Relaxed point defects in SrZrO3 (Cmcm)

Each is one defect in a periodic cell, named by the atoms that it adds and removes. Nearby atoms may have rearranged, and its site needn't be the most stable one. Unless it was free, the lattice is the bulk crystal's, which may come from another functional.

Na in place of one Sr atom (NaO48Sr15Zr16, charge +1), loosely relaxed in r2SCAN:
80
Lattice="-8.1759 0 8.2404 -8.1759 0 -8.2404 -8.1759 -8.2667 0" pbc="T T T"
Zr -14.322 -6.208 -8.211
Sr -8.101 -0.047 -6.29
O -14.068 -6.675 -6.165
Sr -12.133 -3.987 -6.231
O -9.994 -2.368 -6.186
O -15.456 -4.696 -4.488
O -18.01 -8.228 -4.385
O -14.033 -4.192 -4.399
O -12.305 -1.816 -4.444
Zr -14.202 -6.391 -4.115
Zr -10.238 -2.076 -4.118
O -10.572 -4.144 -3.87
O -6.611 -0.028 -3.892
O -12.266 -6.559 -3.769
O -8.195 -2.448 -3.834
O -17.851 -6.365 -2.116
O -9.879 -6.382 -2.061
O -14.552 -5.951 -2.082
Sr -16.426 -4.168 -2.055
O -13.967 -2.362 -2.083
O -5.801 -2.241 -2.057
O -10.468 -1.736 -2.072
Sr -12.349 -4.311 -2.026
Sr -8.334 -4.247 -2.047
Sr -12.469 -0.165 -1.995
Sr -8.278 -0.214 -2.018
Sr -4.198 -0.145 -1.967
O -20.425 -6.513 -0.359
O -8.191 -2.372 -0.365
O -12.264 -6.507 -0.276
O -18.701 -4.153 -0.265
O -10.528 -4.15 -0.274
O -16.365 -2.341 -0.282
O -14.586 -0.035 -0.308
O -6.424 -0.034 -0.243
Zr -18.386 -6.21 -0.033
Zr -14.317 -6.237 0.006
Zr -10.202 -6.202 0.031
Zr -14.304 -2.108 -0.026
Zr -10.215 -2.096 0.002
Zr -6.176 -2.116 0.036
O -5.771 -4.16 0.238
O -9.93 -0.009 0.245
O -1.795 -0.015 0.244
O -8.174 -5.965 0.33
O -14.022 -4.168 0.252
O -12.268 -1.797 0.275
O -4.111 -1.808 0.315
O -16.351 -5.939 0.366
Na -8.183 -3.949 1.748
Sr -20.232 -8.241 2.01
Sr -12.17 -8.231 1.999
Sr -16.287 -8.122 2.031
O -18.772 -6.013 2.039
Sr -16.256 -4.041 2.038
Sr -12.165 -3.996 2.023
O -14.06 -6.559 2.09
O -10.572 -6.037 2.118
O -10.03 -2.378 2.056
O -14.657 -1.943 2.051
O -6.533 -1.853 2.076
O -18.132 -8.256 3.809
O -16.357 -5.892 3.8
O -12.279 -1.749 3.836
O -13.955 -4.155 3.856
Zr -18.39 -6.209 4.106
Zr -14.351 -6.183 4.135
Zr -14.31 -2.115 4.123
Zr -10.202 -2.081 4.102
Zr -6.219 -1.979 4.101
Zr -10.397 -6.232 4.173
O -14.561 -8.254 4.446
O -10.432 -4.171 4.413
O -12.27 -6.529 4.552
O -8.204 -2.15 4.608
O -14.572 -5.865 6.189
Sr -12.398 -4.224 6.226
O -10.511 -1.763 6.185
Sr -8.295 -0.112 6.199
Zr -10.241 -2.088 8.213

Na in place of one Sr atom (NaO48Sr15Zr16, charge +3), loosely relaxed in r2SCAN:
80
Lattice="-8.1759 0 8.2404 -8.1759 0 -8.2404 -8.1759 -8.2667 0" pbc="T T T"
Zr -14.333 -6.23 -8.217
Na -8.168 -0.077 -6.565
O -14.005 -6.335 -6.165
Sr -12.233 -4.033 -6.217
O -10.001 -2.231 -6.166
O -12.178 -1.61 -4.363
O -17.092 -8.251 -4.263
O -15.615 -8.25 -4.26
O -16.355 -5.511 -4.308
Zr -14.389 -6.106 -4.158
Zr -10.25 -6.2 -4.11
O -13.889 -4.156 -4.125
Zr -10.152 -2.164 -4.104
Zr -14.27 -2.062 -4.111
O -10.642 -4.106 -3.962
O -12.342 -6.628 -3.871
O -8.178 -2.699 -3.881
O -18.107 -6.322 -2.085
O -14.596 -6.313 -2.086
O -9.918 -6.214 -2.069
O -13.958 -2.085 -2.073
O -10.373 -1.69 -2.086
O -5.979 -1.697 -2.087
Sr -12.321 -4.265 -2.014
Sr -8.183 -4.299 -1.968
Sr -16.356 -4.211 -2.006
Sr -12.35 -0.062 -2.03
Sr -4.003 -0.061 -2.028
Sr -8.182 -0.049 -1.792
O -20.449 -6.473 -0.303
O -12.259 -6.473 -0.302
O -16.353 -2.358 -0.295
O -8.177 -2.348 -0.256
O -18.673 -4.141 -0.098
O -14.031 -4.141 -0.079
O -10.545 -4.125 -0.092
O -5.81 -4.125 -0.069
O -14.619 -0.01 -0.112
O -1.734 -0.009 -0.084
Zr -18.409 -6.202 0.013
Zr -14.3 -6.201 0.014
Zr -10.198 -6.231 0.024
Zr -14.32 -2.056 0
Zr -10.241 -2.06 -0.007
Zr -6.115 -2.061 -0.006
Zr -2.034 -2.054 0.003
O -18.097 -8.256 0.233
O -14.609 -8.256 0.221
O -16.354 -5.917 0.231
O -8.178 -5.805 0.245
O -12.268 -1.765 0.275
O -4.088 -1.766 0.275
Sr -20.331 -8.16 2.028
Sr -12.365 -8.159 2.027
Sr -16.346 -4.096 2.011
Sr -12.295 -4.04 2.025
Sr -8.171 -3.98 1.987
Sr -16.35 -8.245 2.127
O -10.533 -6.31 2.077
O -18.744 -6.061 2.074
O -13.965 -6.08 2.075
O -14.533 -2.209 2.073
O -9.987 -2.205 2.07
O -6.377 -2.181 2.071
O -16.354 -5.917 3.812
O -12.353 -1.611 3.879
O -18.12 -8.262 4.051
O -14.588 -8.262 4.074
Zr -14.282 -6.198 4.132
Zr -10.145 -6.108 4.086
O -10.643 -4.156 4.14
Zr -14.38 -2.165 4.134
Zr -10.26 -2.059 4.129
O -13.885 -4.105 4.258
O -12.19 -6.628 4.371
O -8.177 -2.316 4.418
Sr -8.186 -0.048 6.149
O -14.61 -6.194 6.172
Sr -12.228 -4.256 6.231
O -10.563 -2.067 6.169

Na in place of one Sr atom (NaO48Sr15Zr16, charge +2, atomic moments summing to 0.9 μB), loosely relaxed in r2SCAN:
80
Lattice="-8.1759 0 8.2404 -8.1759 0 -8.2404 -8.1759 -8.2667 0" pbc="T T T"
Zr -10.209 -2.055 -8.234
O -15.643 -7.526 -7.834
O -13.847 -5.926 -6.2
O -9.916 -1.933 -6.183
Sr -12.303 -3.901 -6.127
Na -8.352 -0.08 -5.865
O -14.536 -8.256 -4.427
O -16.336 -5.816 -4.385
O -10.485 -4.136 -4.369
O -12.262 -1.768 -4.38
Zr -18.355 -6.245 -4.161
Zr -14.308 -6.208 -4.162
Zr -14.311 -2.051 -4.079
Zr -10.202 -2.06 -4.123
O -12.238 -6.467 -3.789
O -14.005 -4.109 -3.79
O -8.161 -2.365 -3.847
O -9.922 -0.011 -3.813
O -14.681 -6.432 -2.081
O -18.221 -5.892 -2.064
Sr -16.268 -4.268 -2.117
Sr -12.107 -4.333 -2.141
Sr -8.017 -4.191 -2.113
O -10.557 -2.299 -2.054
O -5.933 -1.742 -2.07
Sr -8.071 -0.159 -2.08
Sr -12.059 -0.102 -2.108
Sr -3.978 -0.117 -2.095
O -9.919 -5.878 -2.034
O -14.145 -1.528 -2
O -12.288 -6.46 -0.386
O -13.961 -4.151 -0.398
O -1.936 -0.026 -0.423
O -5.831 -4.124 -0.322
O -8.169 -2.386 -0.288
O -16.324 -2.326 -0.307
O -9.851 -0.017 -0.258
O -20.422 -6.714 -0.232
Zr -14.276 -2.27 -0.058
Zr -10.331 -6.288 0.012
Zr -18.359 -6.201 -0.005
Zr -14.336 -6.243 -0.025
Zr -22.285 -6.074 -0.009
Zr -10.215 -2.076 -0.009
Zr -6.126 -2.044 0.004
O -18.733 -4.157 0.238
O -14.608 -8.263 0.285
O -8.112 -6.188 0.317
O -16.34 -5.837 0.278
O -10.392 -4.185 0.307
O -4.1 -1.801 0.327
O -12.3 -1.666 0.269
O -10.527 -6.528 2.046
O -13.942 -5.984 2.03
O -14.482 -2.401 1.997
Sr -16.443 -8.169 2.078
Sr -12.419 -8.218 2.092
O -18.544 -6.534 2.068
Sr -12.299 -4.061 2.115
Sr -16.483 -4.042 2.093
Sr -8.305 -4.021 2.1
O -6.348 -2.393 2.079
O -9.897 -1.868 2.058
Sr -20.419 -8.193 2.154
O -14.582 -8.256 3.803
O -12.249 -1.802 3.842
O -16.325 -5.887 3.854
O -10.486 -4.145 3.851
Zr -18.361 -6.197 4.135
Zr -14.282 -6.205 4.113
Zr -10.2 -2.079 4.139
Zr -14.301 -2.046 4.076
O -12.243 -6.482 4.4
O -14.011 -4.126 4.364
O -8.165 -2.386 4.4
O -9.945 -0.006 4.376
Sr -12.129 -4.226 6.081
O -14.59 -6.401 6.212
O -10.552 -2.312 6.172
Sr -8.137 -0.056 6.186
